Relaxed structures: Fd-3m LaNi2(110) on R-3m LiPb(11-20)

1 cell of LaNi2(110) on 2 of LiPb(11-20), with [1-10] along [1-102]; the film is strained by −3.0% and −3.4% in the plane and +4.3% along its normal. The learned potential PET-MAD placed the film on the substrate, for up to three pairs of terminations. DFT then relaxed up to 6 Å on each side of the interface, with the rest of the substrate held and the rest of the film rigid, and the same atoms of each slab alone.

The interface (10 La, 10 Li, 20 Ni and 10 Pb atoms), relaxed in r2SCAN+rVV10:
50
Lattice="0.019 4.9863 0 -7.0423 0 0 0 0 38.4" pbc="T T F"
Li -3.527 0.011 7.172
Li -0.006 0.011 7.172
Pb -5.281 2.506 7.174
Pb -1.76 2.506 7.174
Pb -5.287 0.013 9.616
Pb -1.766 0.013 9.616
Li -3.514 2.507 9.701
Li 0.007 2.507 9.701
Li -3.521 0 12.142
Li 0 0 12.142
Pb -5.272 2.493 12.142
Pb -1.751 2.493 12.142
Pb -5.213 4.938 14.585
Pb -1.75 4.975 14.649
Li -6.953 2.463 14.687
Li -3.547 2.462 14.674
Li -6.901 0.011 16.954
Li -3.682 0.117 17.102
Pb -1.587 2.443 17.076
Pb -5.061 2.58 17.419
Ni -2.992 1.902 19.184
Ni -5.936 4.339 19.256
La -1.965 4.423 19.93
La -6.975 1.903 20.095
Ni -4.451 0.647 20.574
Ni -4.42 3.135 20.611
Ni -2.577 1.893 21.696
Ni -6.287 4.394 21.711
Ni -0.911 0.649 22.993
La -5.415 1.896 23.008
Ni -0.903 3.139 22.985
La -3.393 4.387 22.969
Ni -2.665 1.894 24.359
Ni -6.173 4.385 24.361
Ni -4.432 0.645 25.694
La -7.023 1.891 25.696
Ni -4.421 3.139 25.694
La -1.824 4.388 25.697
Ni -2.649 1.889 27.009
Ni -6.197 4.384 27.011
La -5.411 1.89 28.316
La -3.433 4.378 28.321
Ni -0.912 0.644 28.473
Ni -0.9 3.135 28.476
Ni -2.516 1.888 29.781
Ni -6.328 4.384 29.779
Ni -4.432 0.643 30.726
Ni -4.423 3.137 30.732
La -6.729 1.891 31.32
La -2.13 4.388 31.335

The strained slab of Fd-3m LaNi2(110) alone (10 La and 20 Ni atoms), relaxed in r2SCAN+rVV10:
30
Lattice="0.019 4.9863 0 -7.0423 0 0 0 0 25.92" pbc="T T F"
La -3.023 4.391 6.501
Ni -2.903 1.893 7.384
Ni -6.377 4.391 7.527
La -0.232 1.896 8
Ni -4.584 0.658 8.49
Ni -4.573 3.135 8.489
Ni -2.571 1.894 9.755
Ni -6.239 4.388 9.834
La -3.072 4.387 10.469
La -5.277 1.897 10.996
Ni -0.818 0.681 11.069
Ni -0.807 3.107 11.068
Ni -2.649 1.894 12.342
Ni -6.082 4.387 12.344
Ni -4.426 0.645 13.638
La -7.017 1.891 13.64
Ni -4.415 3.139 13.638
La -1.817 4.388 13.64
Ni -2.643 1.889 14.952
Ni -6.191 4.384 14.955
La -5.404 1.89 16.26
La -3.427 4.378 16.264
Ni -0.906 0.644 16.417
Ni -0.894 3.135 16.42
Ni -2.51 1.888 17.724
Ni -6.322 4.384 17.723
Ni -4.426 0.643 18.67
Ni -4.417 3.137 18.676
La -6.723 1.891 19.264
La -2.124 4.388 19.279

The interface (10 La, 10 Li, 20 Ni and 10 Pb atoms), relaxed in r2SCAN+rVV10:
50
Lattice="0.019 4.9863 0 -7.0423 0 0 0 0 38.4" pbc="T T F"
Li -3.527 0.011 6.903
Li -0.006 0.011 6.903
Pb -5.281 2.506 6.905
Pb -1.76 2.506 6.905
Pb -5.287 0.013 9.348
Pb -1.766 0.013 9.348
Li -3.514 2.507 9.432
Li 0.007 2.507 9.432
Li -3.521 0 11.873
Li 0 0 11.873
Pb -5.272 2.493 11.873
Pb -1.751 2.493 11.873
Pb -1.658 0.012 14.286
Pb -5.418 0.009 14.393
Li -3.469 2.503 14.439
Li -0.121 2.504 14.527
Li -3.395 4.982 16.32
Pb -5.33 2.491 16.849
Li -0.556 4.977 17.377
Pb -2.202 2.485 17.51
La -4.18 4.984 19.356
La -6.577 2.497 19.824
Ni -1.957 1.209 20
Ni -1.958 3.738 20.01
Ni -3.831 2.474 21.215
Ni -0.184 4.967 21.249
Ni -5.561 1.232 22.479
Ni -5.552 3.711 22.484
La -3.092 4.966 22.501
La -1.103 2.462 22.604
Ni -3.8 2.471 23.898
Ni -0.27 4.962 23.887
Ni -2.024 1.225 25.232
La -6.469 2.474 25.235
Ni -2.016 3.718 25.232
La -4.607 4.963 25.234
Ni -3.782 2.471 26.577
Ni -0.255 4.966 26.573
Ni -5.55 1.225 27.827
Ni -5.542 3.719 27.826
La -0.98 2.471 28.047
La -3.064 4.967 28.053
Ni -3.939 2.474 29.108
Ni -0.101 4.965 29.105
Ni -2.028 1.232 30.337
Ni -2.018 3.723 30.336
Ni -3.797 2.483 31.41
Ni -0.24 4.975 31.403
La -6.872 2.487 31.628
La -4.205 4.979 31.635

The strained slab of Fd-3m LaNi2(110) alone (10 La and 20 Ni atoms), relaxed in r2SCAN+rVV10:
30
Lattice="0.019 4.9863 0 -7.0423 0 0 0 0 25.6" pbc="T T F"
La -4.248 0.034 6.676
La -6.811 2.534 6.655
Ni -1.988 1.235 7.394
Ni -1.997 3.729 7.4
Ni -3.917 2.485 8.278
Ni -0.055 4.975 8.275
Ni -5.514 1.232 9.584
Ni -5.507 3.728 9.589
La -0.941 2.474 9.755
La -3.021 4.976 9.761
Ni -3.768 2.479 11.08
Ni -0.203 4.972 11.08
Ni -1.994 1.233 12.418
La -6.439 2.482 12.42
Ni -1.986 3.725 12.418
La -4.577 4.971 12.42
Ni -3.751 2.479 13.763
Ni -0.225 4.974 13.759
Ni -5.52 1.233 15.013
Ni -5.511 3.727 15.012
La -0.95 2.479 15.233
La -3.034 4.974 15.239
Ni -3.909 2.482 16.294
Ni -0.071 4.973 16.291
Ni -1.998 1.24 17.523
Ni -1.987 3.731 17.522
Ni -3.767 2.491 18.596
Ni -0.209 4.982 18.589
La -4.194 0.001 18.821
La -6.842 2.495 18.814
